Relaxed structures from a DFT study of these cases:
- a 2-atom Co cluster on bare MgO(100)
- a single Co adatom on bare MgO(100)
- a 3-atom Co cluster on bare MgO(100)
- a 4-atom Co cluster on bare MgO(100)
- a 5-atom Co cluster on bare MgO(100)
- a 6-atom Co cluster on bare MgO(100)

They can include metastable forms and reference structures, such as a clean host or a free molecule. Learned potentials proposed many of the starting structures, and made any amorphous part.

A slab (Co2Mg48O48, net moment 4 μB), relaxed in PBEsol with the first 32 atoms held:
98
Lattice="11.8655 0 0 0 11.8655 0 0 0 22.7" pbc="T T F"
O 1.465 1.476 2
O 4.431 1.476 2
O 7.398 1.476 2
O 10.364 1.476 2
Mg 2.948 2.96 2.04
Mg 5.915 2.96 2.04
Mg 8.881 2.96 2.04
Mg 11.847 2.96 2.04
O 1.465 4.443 2
O 4.431 4.443 2
O 7.398 4.443 2
O 10.364 4.443 2
Mg 2.948 5.926 2.04
Mg 5.915 5.926 2.04
Mg 8.881 5.926 2.04
Mg 11.847 5.926 2.04
O 1.465 7.409 2
O 4.431 7.409 2
O 7.398 7.409 2
O 10.364 7.409 2
Mg 2.948 8.892 2.04
Mg 5.915 8.892 2.04
Mg 8.881 8.892 2.04
Mg 11.847 8.892 2.04
O 1.465 10.376 2
O 4.431 10.376 2
O 7.398 10.376 2
O 10.364 10.376 2
Mg 2.948 11.859 2.04
Mg 5.915 11.859 2.04
Mg 8.881 11.859 2.04
Mg 11.847 11.859 2.04
Mg 1.47 1.48 4.13
Mg 4.431 1.478 4.128
Mg 7.393 1.48 4.13
Mg 10.364 1.477 4.139
O 2.95 2.96 4.128
O 5.913 2.96 4.128
O 8.878 2.96 4.129
O 11.85 2.96 4.129
Mg 1.47 4.439 4.13
Mg 4.431 4.441 4.129
Mg 7.393 4.439 4.13
Mg 10.364 4.442 4.139
O 2.95 5.921 4.125
O 5.912 5.921 4.125
O 8.884 5.93 4.143
O 11.844 5.93 4.143
Mg 1.47 7.406 4.137
Mg 4.431 7.406 4.126
Mg 7.393 7.406 4.138
Mg 10.364 7.41 4.14
O 2.95 8.892 4.124
O 5.913 8.892 4.124
Mg 1.47 10.379 4.137
Mg 4.431 10.378 4.126
Mg 7.393 10.379 4.137
Mg 10.364 10.375 4.14
O 2.95 11.864 4.125
O 5.912 11.864 4.125
O 8.885 11.854 4.143
O 11.844 11.855 4.143
O 8.895 8.892 4.178
O 11.834 8.892 4.178
Mg 0.028 0.043 6.245
Mg 8.834 0.043 6.245
Mg 2.953 2.96 6.226
Mg 5.91 2.959 6.226
Mg 8.882 2.959 6.227
Mg 11.846 2.96 6.227
Mg 0.028 5.876 6.245
Mg 2.962 5.923 6.223
Mg 5.901 5.923 6.223
Mg 8.835 5.876 6.245
O 1.502 7.391 6.241
O 7.361 7.391 6.241
Mg 2.976 8.892 6.221
Mg 5.887 8.892 6.221
O 1.501 10.394 6.241
O 7.361 10.393 6.241
Mg 2.962 11.862 6.223
Mg 5.901 11.862 6.223
O 1.476 1.488 6.263
O 4.431 1.478 6.263
O 7.386 1.488 6.263
O 10.364 1.489 6.262
O 1.476 4.431 6.263
O 4.431 4.441 6.263
O 7.386 4.431 6.263
O 10.364 4.43 6.262
O 10.364 7.315 6.33
O 4.431 7.408 6.257
Mg 0.122 8.893 6.31
Mg 8.741 8.892 6.31
O 4.431 10.377 6.257
O 10.364 10.47 6.331
Co 10.364 7.849 8.131
Co 10.365 9.935 8.132

A slab (Co2Mg48O48, net moment 4 μB), relaxed in rev-vdW-DF2 with the first 32 atoms held:
98
Lattice="11.8655 0 0 0 11.8655 0 0 0 22.7" pbc="T T F"
O 1.465 1.476 2
O 4.431 1.476 2
O 7.398 1.476 2
O 10.364 1.476 2
Mg 2.948 2.96 2.04
Mg 5.915 2.96 2.04
Mg 8.881 2.96 2.04
Mg 11.847 2.96 2.04
O 1.465 4.443 2
O 4.431 4.443 2
O 7.398 4.443 2
O 10.364 4.443 2
Mg 2.948 5.926 2.04
Mg 5.915 5.926 2.04
Mg 8.881 5.926 2.04
Mg 11.847 5.926 2.04
O 1.465 7.409 2
O 4.431 7.409 2
O 7.398 7.409 2
O 10.364 7.409 2
Mg 2.948 8.892 2.04
Mg 5.915 8.892 2.04
Mg 8.881 8.892 2.04
Mg 11.847 8.892 2.04
O 1.465 10.376 2
O 4.431 10.376 2
O 7.398 10.376 2
O 10.364 10.376 2
Mg 2.948 11.859 2.04
Mg 5.915 11.859 2.04
Mg 8.881 11.859 2.04
Mg 11.847 11.859 2.04
Mg 1.47 1.48 4.146
Mg 4.431 1.478 4.145
Mg 7.393 1.48 4.146
O 2.95 2.96 4.146
O 5.913 2.96 4.145
O 8.879 2.96 4.146
O 11.85 2.96 4.146
Mg 1.47 4.439 4.146
Mg 4.431 4.441 4.145
Mg 7.393 4.439 4.146
O 2.95 5.921 4.143
O 5.913 5.921 4.143
Mg 4.431 7.407 4.143
O 2.949 8.892 4.141
O 5.913 8.892 4.141
Mg 4.431 10.378 4.143
O 2.95 11.863 4.143
O 5.913 11.863 4.143
Mg 10.364 1.478 4.153
Mg 10.364 4.441 4.153
O 8.886 5.931 4.16
O 11.843 5.931 4.16
Mg 1.47 7.406 4.154
Mg 7.393 7.406 4.154
Mg 10.364 7.41 4.156
O 8.895 8.892 4.193
O 11.833 8.892 4.192
Mg 1.47 10.379 4.154
Mg 7.393 10.379 4.154
Mg 10.364 10.375 4.156
O 8.886 11.854 4.16
O 11.843 11.854 4.16
Mg 0.024 0.04 6.276
Mg 8.838 0.039 6.276
O 1.475 1.487 6.291
O 4.431 1.477 6.292
O 7.388 1.487 6.291
O 10.364 1.486 6.29
Mg 2.953 2.959 6.263
Mg 5.91 2.959 6.263
Mg 8.882 2.959 6.264
Mg 11.846 2.96 6.264
O 1.475 4.432 6.291
O 4.431 4.442 6.293
O 7.388 4.432 6.291
O 10.364 4.434 6.29
Mg 0.024 5.88 6.276
Mg 2.96 5.923 6.261
Mg 5.903 5.923 6.261
Mg 8.839 5.88 6.276
O 1.495 7.393 6.27
O 4.431 7.408 6.287
O 7.368 7.393 6.27
Mg 0.105 8.892 6.338
Mg 2.971 8.893 6.259
Mg 5.891 8.892 6.259
Mg 8.758 8.893 6.337
O 1.495 10.392 6.27
O 4.431 10.376 6.287
O 7.368 10.392 6.27
Mg 2.96 11.861 6.261
Mg 5.903 11.862 6.261
O 10.364 7.334 6.371
O 10.364 10.451 6.371
Co 10.367 7.838 8.226
Co 10.362 9.946 8.226

A slab (Co2Mg48O48, net moment 4 μB), relaxed in PBEsol with the first 32 atoms held:
98
Lattice="11.8655 0 0 0 11.8655 0 0 0 22.7" pbc="T T F"
O 1.465 1.476 2
O 4.431 1.476 2
O 7.398 1.476 2
O 10.364 1.476 2
Mg 2.948 2.96 2.04
Mg 5.915 2.96 2.04
Mg 8.881 2.96 2.04
Mg 11.847 2.96 2.04
O 1.465 4.443 2
O 4.431 4.443 2
O 7.398 4.443 2
O 10.364 4.443 2
Mg 2.948 5.926 2.04
Mg 5.915 5.926 2.04
Mg 8.881 5.926 2.04
Mg 11.847 5.926 2.04
O 1.465 7.409 2
O 4.431 7.409 2
O 7.398 7.409 2
O 10.364 7.409 2
Mg 2.948 8.892 2.04
Mg 5.915 8.892 2.04
Mg 8.881 8.892 2.04
Mg 11.847 8.892 2.04
O 1.465 10.376 2
O 4.431 10.376 2
O 7.398 10.376 2
O 10.364 10.376 2
Mg 2.948 11.859 2.04
Mg 5.915 11.859 2.04
Mg 8.881 11.859 2.04
Mg 11.847 11.859 2.04
Mg 1.462 1.473 4.119
Mg 4.433 1.474 4.139
Mg 7.4 1.476 4.131
Mg 10.366 1.472 4.144
O 2.943 2.955 4.143
O 5.913 2.961 4.132
O 8.88 2.963 4.129
Mg 1.463 4.445 4.14
Mg 4.438 4.45 4.127
Mg 7.399 4.444 4.133
Mg 10.36 4.445 4.133
O 2.949 5.925 4.132
O 5.916 5.927 4.13
O 8.88 5.927 4.131
O 11.847 5.924 4.132
Mg 1.464 7.411 4.132
Mg 4.433 7.41 4.133
Mg 7.398 7.409 4.132
Mg 10.363 7.41 4.135
O 2.951 8.891 4.129
O 5.915 8.891 4.13
O 8.878 8.889 4.13
O 11.844 8.89 4.131
Mg 1.461 10.377 4.144
Mg 4.434 10.372 4.132
Mg 7.398 10.374 4.134
Mg 10.362 10.373 4.136
O 5.913 11.858 4.132
O 8.879 11.856 4.13
O 2.942 0.004 4.152
O 11.856 0.002 4.159
O 11.858 2.954 4.152
O 10.35 1.48 6.24
Mg 3.003 3.014 6.22
Mg 5.927 2.959 6.226
Mg 8.872 2.958 6.226
Mg 2.948 5.938 6.226
Mg 5.918 5.93 6.226
Mg 8.879 5.928 6.227
Mg 11.847 5.935 6.228
Mg 2.947 8.883 6.225
Mg 5.917 8.89 6.226
Mg 8.876 8.887 6.226
Mg 11.847 8.884 6.234
O 1.469 10.363 6.239
Mg 5.923 11.858 6.227
Mg 8.87 11.858 6.23
O 1.511 1.522 6.346
O 4.437 1.48 6.266
O 7.395 1.476 6.265
Mg 11.793 3.004 6.259
O 1.469 4.447 6.266
O 7.397 4.443 6.267
O 4.444 4.455 6.264
O 10.352 4.455 6.265
O 1.465 7.407 6.266
O 4.432 7.409 6.266
O 7.397 7.408 6.268
O 10.364 7.406 6.268
O 4.444 10.363 6.264
O 7.394 10.375 6.267
O 10.34 10.353 6.26
Mg 2.993 11.804 6.261
Mg 11.78 11.792 6.312
Co 1.283 1.298 8.17
Co 0.209 0.264 9.479

A slab (Co2Mg48O48, net moment 4 μB), relaxed in rev-vdW-DF2 with the first 32 atoms held:
98
Lattice="11.8655 0 0 0 11.8655 0 0 0 22.7" pbc="T T F"
O 1.465 1.476 2
O 4.431 1.476 2
O 7.398 1.476 2
O 10.364 1.476 2
Mg 2.948 2.96 2.04
Mg 5.915 2.96 2.04
Mg 8.881 2.96 2.04
Mg 11.847 2.96 2.04
O 1.465 4.443 2
O 4.431 4.443 2
O 7.398 4.443 2
O 10.364 4.443 2
Mg 2.948 5.926 2.04
Mg 5.915 5.926 2.04
Mg 8.881 5.926 2.04
Mg 11.847 5.926 2.04
O 1.465 7.409 2
O 4.431 7.409 2
O 7.398 7.409 2
O 10.364 7.409 2
Mg 2.948 8.892 2.04
Mg 5.915 8.892 2.04
Mg 8.881 8.892 2.04
Mg 11.847 8.892 2.04
O 1.465 10.376 2
O 4.431 10.376 2
O 7.398 10.376 2
O 10.364 10.376 2
Mg 2.948 11.859 2.04
Mg 5.915 11.859 2.04
Mg 8.881 11.859 2.04
Mg 11.847 11.859 2.04
Mg 1.462 1.473 4.132
Mg 7.4 1.475 4.148
O 5.913 2.961 4.149
O 8.88 2.963 4.146
Mg 4.437 4.449 4.145
Mg 7.399 4.444 4.149
Mg 10.361 4.445 4.149
O 2.949 5.924 4.15
O 5.916 5.927 4.148
O 8.88 5.927 4.149
O 11.847 5.924 4.15
Mg 1.464 7.411 4.149
Mg 4.433 7.41 4.149
Mg 7.398 7.41 4.148
O 2.951 8.891 4.146
O 5.915 8.891 4.148
O 8.878 8.889 4.146
O 11.845 8.89 4.147
Mg 4.434 10.372 4.148
O 5.913 11.858 4.149
O 8.879 11.856 4.147
O 2.942 0.004 4.168
O 11.856 0.003 4.173
Mg 4.434 1.474 4.155
Mg 10.364 1.473 4.16
O 2.942 2.954 4.162
O 11.858 2.953 4.168
Mg 1.463 4.445 4.156
Mg 10.363 7.41 4.151
Mg 1.462 10.376 4.16
Mg 7.399 10.374 4.15
Mg 10.361 10.373 4.152
O 4.434 1.479 6.294
O 7.397 1.476 6.296
O 10.354 1.48 6.266
Mg 2.997 3.008 6.258
Mg 5.926 2.959 6.263
Mg 8.873 2.958 6.262
Mg 11.798 3.001 6.292
O 1.468 4.446 6.295
O 7.397 4.443 6.296
O 4.443 4.454 6.295
O 10.353 4.454 6.295
Mg 2.948 5.937 6.264
Mg 5.918 5.93 6.263
Mg 8.879 5.928 6.265
Mg 11.847 5.935 6.266
O 1.465 7.408 6.296
O 4.432 7.409 6.296
O 7.397 7.408 6.297
O 10.364 7.407 6.298
Mg 2.947 8.885 6.262
Mg 5.917 8.89 6.264
Mg 8.877 8.888 6.263
Mg 11.848 8.886 6.272
O 1.468 10.366 6.266
O 4.443 10.365 6.294
O 7.396 10.375 6.297
O 10.344 10.356 6.287
Mg 2.99 11.809 6.291
Mg 11.786 11.799 6.33
Mg 5.923 11.858 6.264
Mg 8.873 11.858 6.269
O 1.502 1.514 6.395
Co 1.263 1.278 8.252
Co 0.223 0.265 9.631

A slab (Co3Mg48O48, net moment 7 μB), relaxed in r2SCAN+rVV10 with the first 32 atoms held:
99
Lattice="11.8655 0 0 0 11.8655 0 0 0 22.7" pbc="T T F"
O 1.465 1.476 2
O 4.431 1.476 2
O 7.398 1.476 2
O 10.364 1.476 2
Mg 2.948 2.96 2.04
Mg 5.915 2.96 2.04
Mg 8.881 2.96 2.04
Mg 11.847 2.96 2.04
O 1.465 4.443 2
O 4.431 4.443 2
O 7.398 4.443 2
O 10.364 4.443 2
Mg 2.948 5.926 2.04
Mg 5.915 5.926 2.04
Mg 8.881 5.926 2.04
Mg 11.847 5.926 2.04
O 1.465 7.409 2
O 4.431 7.409 2
O 7.398 7.409 2
O 10.364 7.409 2
Mg 2.948 8.892 2.04
Mg 5.915 8.892 2.04
Mg 8.881 8.892 2.04
Mg 11.847 8.892 2.04
O 1.465 10.376 2
O 4.431 10.376 2
O 7.398 10.376 2
O 10.364 10.376 2
Mg 2.948 11.859 2.04
Mg 5.915 11.859 2.04
Mg 8.881 11.859 2.04
Mg 11.847 11.859 2.04
Mg 1.456 1.484 4.112
Mg 4.433 1.479 4.123
Mg 7.402 1.476 4.118
Mg 10.361 1.476 4.116
O 2.946 2.962 4.117
O 5.916 2.96 4.117
O 8.882 2.959 4.115
O 11.845 2.961 4.114
Mg 1.46 4.44 4.116
Mg 4.432 4.441 4.12
Mg 7.405 4.436 4.115
Mg 10.364 4.441 4.116
O 2.956 5.932 4.128
O 5.911 5.929 4.126
O 8.885 5.918 4.111
O 11.847 5.922 4.113
Mg 1.459 7.406 4.121
Mg 4.434 7.411 4.126
Mg 7.409 7.403 4.119
Mg 10.365 7.408 4.116
O 8.883 8.889 4.112
O 11.848 8.893 4.113
Mg 1.456 10.381 4.121
Mg 4.431 10.38 4.128
Mg 7.402 10.377 4.122
Mg 10.361 10.377 4.115
O 2.948 11.858 4.124
O 5.907 11.854 4.13
O 8.883 11.863 4.111
O 11.845 11.864 4.113
O 2.963 8.894 4.161
O 5.897 8.89 4.166
Mg 5.96 0.036 6.229
Mg 2.892 0.057 6.194
O 1.451 1.492 6.23
O 4.428 1.492 6.235
O 7.406 1.484 6.23
O 10.363 1.477 6.233
Mg 2.949 2.965 6.203
Mg 5.915 2.956 6.204
Mg 8.885 2.956 6.202
Mg 11.841 2.96 6.201
O 1.458 4.435 6.231
O 4.433 4.437 6.232
O 7.407 4.428 6.232
O 10.366 4.441 6.233
Mg 2.91 5.881 6.21
Mg 5.96 5.873 6.204
Mg 8.897 5.919 6.2
Mg 11.839 5.924 6.201
O 1.444 7.393 6.21
O 7.433 7.376 6.204
O 10.369 7.407 6.229
Mg 8.905 8.892 6.212
Mg 11.824 8.894 6.203
O 1.435 10.395 6.217
O 7.425 10.387 6.186
O 10.364 10.376 6.226
Mg 8.889 11.857 6.204
Mg 11.829 11.862 6.2
O 4.445 7.338 6.326
Mg 2.826 8.895 6.26
Mg 6.059 8.861 6.282
O 4.384 10.482 6.303
Co 4.565 9.986 8.122
Co 4.374 7.839 8.239
Co 6.257 9.257 9.246

A slab (Co3Mg48O48, net moment 5 μB), relaxed in r2SCAN+rVV10 with the first 32 atoms held:
99
Lattice="11.8655 0 0 0 11.8655 0 0 0 22.7" pbc="T T F"
O 1.465 1.476 2
O 4.431 1.476 2
O 7.398 1.476 2
O 10.364 1.476 2
Mg 2.948 2.96 2.04
Mg 5.915 2.96 2.04
Mg 8.881 2.96 2.04
Mg 11.847 2.96 2.04
O 1.465 4.443 2
O 4.431 4.443 2
O 7.398 4.443 2
O 10.364 4.443 2
Mg 2.948 5.926 2.04
Mg 5.915 5.926 2.04
Mg 8.881 5.926 2.04
Mg 11.847 5.926 2.04
O 1.465 7.409 2
O 4.431 7.409 2
O 7.398 7.409 2
O 10.364 7.409 2
Mg 2.948 8.892 2.04
Mg 5.915 8.892 2.04
Mg 8.881 8.892 2.04
Mg 11.847 8.892 2.04
O 1.465 10.376 2
O 4.431 10.376 2
O 7.398 10.376 2
O 10.364 10.376 2
Mg 2.948 11.859 2.04
Mg 5.915 11.859 2.04
Mg 8.881 11.859 2.04
Mg 11.847 11.859 2.04
Mg 1.47 1.481 4.123
Mg 4.436 1.482 4.114
Mg 7.393 1.482 4.114
Mg 10.359 1.481 4.124
O 2.952 2.962 4.113
O 5.915 2.963 4.114
O 8.877 2.962 4.113
O 11.847 2.96 4.114
Mg 1.468 4.443 4.114
Mg 4.433 4.443 4.116
Mg 7.396 4.443 4.116
Mg 10.361 4.443 4.114
O 2.952 5.924 4.113
O 5.915 5.923 4.114
O 8.877 5.924 4.113
O 11.847 5.926 4.114
Mg 1.47 7.404 4.123
Mg 4.436 7.403 4.114
Mg 7.393 7.403 4.115
Mg 10.359 7.404 4.124
O 2.944 8.895 4.128
O 5.915 8.888 4.112
O 8.885 8.895 4.128
Mg 1.467 10.376 4.127
Mg 4.434 10.376 4.119
Mg 7.395 10.376 4.12
Mg 10.362 10.376 4.127
O 2.944 11.856 4.128
O 5.915 11.863 4.112
O 8.885 11.856 4.128
O 11.847 8.907 4.165
O 11.847 11.844 4.165
Mg 3.009 0.036 6.216
Mg 8.82 0.036 6.216
O 1.483 1.506 6.216
O 4.444 1.488 6.229
O 7.385 1.488 6.229
O 10.346 1.506 6.216
Mg 2.952 2.971 6.2
Mg 5.915 2.964 6.201
Mg 8.877 2.971 6.201
Mg 11.847 2.985 6.199
O 1.466 4.443 6.229
O 4.432 4.443 6.234
O 7.397 4.443 6.234
O 10.364 4.443 6.229
Mg 2.951 5.914 6.201
Mg 5.915 5.922 6.201
Mg 8.878 5.915 6.201
Mg 11.847 5.9 6.2
O 1.483 7.381 6.216
O 4.444 7.398 6.229
O 7.386 7.398 6.229
O 10.346 7.381 6.216
Mg 3.009 8.849 6.215
Mg 8.82 8.849 6.216
Mg 5.915 8.895 6.2
O 4.447 10.375 6.216
O 7.382 10.375 6.216
Mg 5.914 11.856 6.2
Mg 11.847 0.13 6.276
Mg 11.847 8.757 6.276
O 1.555 10.375 6.292
O 10.274 10.375 6.291
Co 1.129 10.384 8.123
Co 10.7 10.383 8.122
Co 11.846 10.332 9.99

A slab (Co3Mg48O48, net moment 5 μB), relaxed in PBEsol with the first 32 atoms held:
99
Lattice="11.8655 0 0 0 11.8655 0 0 0 22.7" pbc="T T F"
O 1.465 1.476 2
O 4.431 1.476 2
O 7.398 1.476 2
O 10.364 1.476 2
Mg 2.948 2.96 2.04
Mg 5.915 2.96 2.04
Mg 8.881 2.96 2.04
Mg 11.847 2.96 2.04
O 1.465 4.443 2
O 4.431 4.443 2
O 7.398 4.443 2
O 10.364 4.443 2
Mg 2.948 5.926 2.04
Mg 5.915 5.926 2.04
Mg 8.881 5.926 2.04
Mg 11.847 5.926 2.04
O 1.465 7.409 2
O 4.431 7.409 2
O 7.398 7.409 2
O 10.364 7.409 2
Mg 2.948 8.892 2.04
Mg 5.915 8.892 2.04
Mg 8.881 8.892 2.04
Mg 11.847 8.892 2.04
O 1.465 10.376 2
O 4.431 10.376 2
O 7.398 10.376 2
O 10.364 10.376 2
Mg 2.948 11.859 2.04
Mg 5.915 11.859 2.04
Mg 8.881 11.859 2.04
Mg 11.847 11.859 2.04
Mg 1.459 1.48 4.128
Mg 4.431 1.478 4.136
Mg 7.404 1.481 4.128
Mg 10.364 1.478 4.129
O 2.944 2.96 4.127
O 5.918 2.96 4.127
O 8.883 2.96 4.128
O 11.845 2.959 4.128
Mg 1.459 4.438 4.129
Mg 4.431 4.44 4.136
Mg 7.403 4.439 4.129
Mg 10.364 4.441 4.129
O 2.95 5.929 4.142
O 5.911 5.93 4.142
O 8.883 5.921 4.125
O 11.845 5.921 4.126
Mg 1.46 7.405 4.138
Mg 4.431 7.406 4.142
Mg 7.403 7.405 4.138
Mg 10.364 7.406 4.127
O 8.882 8.893 4.124
O 11.847 8.892 4.125
Mg 1.461 10.379 4.138
Mg 4.431 10.379 4.14
Mg 7.404 10.381 4.138
Mg 10.364 10.379 4.127
O 2.951 11.855 4.141
O 5.912 11.856 4.141
O 8.884 11.864 4.125
O 11.845 11.863 4.126
O 2.964 8.892 4.183
O 5.898 8.893 4.184
Mg 2.901 0.051 6.243
Mg 5.961 0.052 6.243
Mg 2.95 2.959 6.226
Mg 5.913 2.96 6.226
Mg 8.886 2.96 6.226
Mg 11.842 2.959 6.226
Mg 2.9 5.867 6.243
Mg 5.961 5.869 6.243
Mg 8.894 5.923 6.224
Mg 11.833 5.922 6.224
O 1.431 7.39 6.243
O 7.432 7.391 6.241
Mg 8.908 8.892 6.223
Mg 11.82 8.892 6.222
O 1.431 10.394 6.243
O 7.433 10.395 6.241
Mg 8.894 11.862 6.224
Mg 11.834 11.862 6.224
O 1.452 1.489 6.261
O 4.431 1.493 6.255
O 7.41 1.49 6.26
O 10.364 1.478 6.263
O 1.452 4.429 6.261
O 4.431 4.426 6.255
O 7.41 4.43 6.26
O 10.364 4.442 6.263
O 4.429 7.295 6.325
O 10.364 7.408 6.257
Mg 2.809 8.89 6.312
Mg 6.053 8.896 6.308
O 10.365 10.376 6.257
O 4.432 10.49 6.324
Co 4.441 7.792 8.12
Co 4.437 9.996 8.123
Co 4.486 8.891 9.942

A slab (Co3Mg48O48, net moment 5 μB), relaxed in rev-vdW-DF2 with the first 32 atoms held:
99
Lattice="11.8655 0 0 0 11.8655 0 0 0 22.7" pbc="T T F"
O 1.465 1.476 2
O 4.431 1.476 2
O 7.398 1.476 2
O 10.364 1.476 2
Mg 2.948 2.96 2.04
Mg 5.915 2.96 2.04
Mg 8.881 2.96 2.04
Mg 11.847 2.96 2.04
O 1.465 4.443 2
O 4.431 4.443 2
O 7.398 4.443 2
O 10.364 4.443 2
Mg 2.948 5.926 2.04
Mg 5.915 5.926 2.04
Mg 8.881 5.926 2.04
Mg 11.847 5.926 2.04
O 1.465 7.409 2
O 4.431 7.409 2
O 7.398 7.409 2
O 10.364 7.409 2
Mg 2.948 8.892 2.04
Mg 5.915 8.892 2.04
Mg 8.881 8.892 2.04
Mg 11.847 8.892 2.04
O 1.465 10.376 2
O 4.431 10.376 2
O 7.398 10.376 2
O 10.364 10.376 2
Mg 2.948 11.859 2.04
Mg 5.915 11.859 2.04
Mg 8.881 11.859 2.04
Mg 11.847 11.859 2.04
Mg 1.46 1.48 4.145
Mg 7.404 1.481 4.145
Mg 10.364 1.478 4.145
O 2.945 2.959 4.145
O 5.918 2.96 4.144
O 8.883 2.96 4.144
O 11.845 2.959 4.145
Mg 1.459 4.439 4.144
Mg 7.403 4.439 4.145
Mg 10.364 4.441 4.146
O 8.882 5.922 4.143
O 11.845 5.922 4.143
Mg 10.364 7.407 4.143
O 8.882 8.893 4.142
O 11.847 8.892 4.143
Mg 10.365 10.378 4.144
O 8.883 11.863 4.142
O 11.846 11.863 4.143
Mg 4.431 1.479 4.152
Mg 4.431 4.44 4.153
O 2.951 5.929 4.158
O 5.911 5.93 4.158
Mg 1.46 7.406 4.155
Mg 4.43 7.407 4.156
Mg 7.402 7.406 4.155
O 2.964 8.892 4.196
O 5.898 8.893 4.198
Mg 1.461 10.379 4.155
Mg 4.431 10.377 4.154
Mg 7.404 10.38 4.154
O 2.952 11.854 4.158
O 5.911 11.855 4.158
Mg 2.905 0.046 6.275
Mg 5.959 0.048 6.274
O 1.454 1.488 6.29
O 4.431 1.489 6.285
O 7.409 1.489 6.289
O 10.364 1.477 6.293
Mg 2.95 2.959 6.263
Mg 5.913 2.96 6.264
Mg 8.886 2.96 6.263
Mg 11.842 2.959 6.263
O 1.453 4.431 6.29
O 4.431 4.429 6.285
O 7.409 4.432 6.289
O 10.364 4.442 6.292
Mg 2.902 5.872 6.276
Mg 5.958 5.873 6.275
Mg 8.892 5.923 6.262
Mg 11.834 5.923 6.262
O 1.435 7.392 6.272
O 7.426 7.393 6.27
O 10.363 7.408 6.287
Mg 2.826 8.89 6.344
Mg 6.038 8.897 6.337
Mg 8.905 8.893 6.26
Mg 11.824 8.892 6.26
O 1.438 10.392 6.272
O 7.428 10.394 6.269
O 10.365 10.377 6.287
Mg 8.893 11.862 6.262
Mg 11.836 11.862 6.262
O 4.428 7.312 6.36
O 4.433 10.472 6.362
Co 4.444 7.777 8.202
Co 4.439 10.005 8.203
Co 4.494 8.891 10.043

A slab (Co3Mg48O48, net moment 5 μB), relaxed in PBEsol with the first 32 atoms held:
99
Lattice="11.8655 0 0 0 11.8655 0 0 0 22.7" pbc="T T F"
O 1.465 1.476 2
O 4.431 1.476 2
O 7.398 1.476 2
O 10.364 1.476 2
Mg 2.948 2.96 2.04
Mg 5.915 2.96 2.04
Mg 8.881 2.96 2.04
Mg 11.847 2.96 2.04
O 1.465 4.443 2
O 4.431 4.443 2
O 7.398 4.443 2
O 10.364 4.443 2
Mg 2.948 5.926 2.04
Mg 5.915 5.926 2.04
Mg 8.881 5.926 2.04
Mg 11.847 5.926 2.04
O 1.465 7.409 2
O 4.431 7.409 2
O 7.398 7.409 2
O 10.364 7.409 2
Mg 2.948 8.892 2.04
Mg 5.915 8.892 2.04
Mg 8.881 8.892 2.04
Mg 11.847 8.892 2.04
O 1.465 10.376 2
O 4.431 10.376 2
O 7.398 10.376 2
O 10.364 10.376 2
Mg 2.948 11.859 2.04
Mg 5.915 11.859 2.04
Mg 8.881 11.859 2.04
Mg 11.847 11.859 2.04
Mg 1.47 1.481 4.137
Mg 4.435 1.482 4.128
Mg 7.394 1.482 4.128
Mg 10.36 1.481 4.137
O 2.953 2.962 4.125
O 5.915 2.962 4.128
O 8.876 2.962 4.125
O 11.847 2.96 4.125
Mg 1.468 4.443 4.127
Mg 4.433 4.443 4.129
Mg 7.396 4.443 4.129
Mg 10.361 4.443 4.127
O 2.953 5.924 4.126
O 5.915 5.924 4.128
O 8.876 5.924 4.125
O 11.847 5.925 4.125
Mg 1.47 7.404 4.138
Mg 4.435 7.404 4.129
Mg 7.394 7.404 4.129
Mg 10.36 7.404 4.138
O 2.945 8.895 4.141
O 5.915 8.889 4.127
O 8.884 8.895 4.141
Mg 1.468 10.376 4.142
Mg 4.433 10.376 4.137
Mg 7.396 10.376 4.137
Mg 10.361 10.376 4.142
O 2.945 11.857 4.141
O 5.915 11.862 4.128
O 8.884 11.856 4.141
O 11.847 8.908 4.183
O 11.847 11.843 4.183
Mg 3.006 0.041 6.244
Mg 8.823 0.041 6.244
O 1.484 1.511 6.243
O 10.345 1.511 6.243
Mg 2.952 2.973 6.224
Mg 5.915 2.965 6.226
Mg 8.877 2.973 6.224
Mg 11.847 2.987 6.222
Mg 2.952 5.912 6.224
Mg 5.915 5.921 6.226
Mg 8.877 5.912 6.224
Mg 11.847 5.898 6.222
O 1.484 7.374 6.243
O 10.345 7.374 6.243
Mg 3.006 8.845 6.244
Mg 8.823 8.845 6.245
Mg 5.914 8.894 6.227
Mg 5.915 11.857 6.227
Mg 11.847 0.134 6.309
O 4.444 1.489 6.261
O 7.385 1.489 6.261
O 1.466 4.443 6.257
O 4.433 4.443 6.263
O 7.397 4.443 6.263
O 10.363 4.443 6.257
O 4.444 7.397 6.261
O 7.385 7.397 6.261
Mg 11.847 8.751 6.309
O 1.581 10.376 6.318
O 4.448 10.376 6.256
O 7.381 10.376 6.256
O 10.248 10.376 6.319
Co 1.085 10.373 8.113
Co 10.746 10.373 8.114
Co 11.849 10.344 9.933
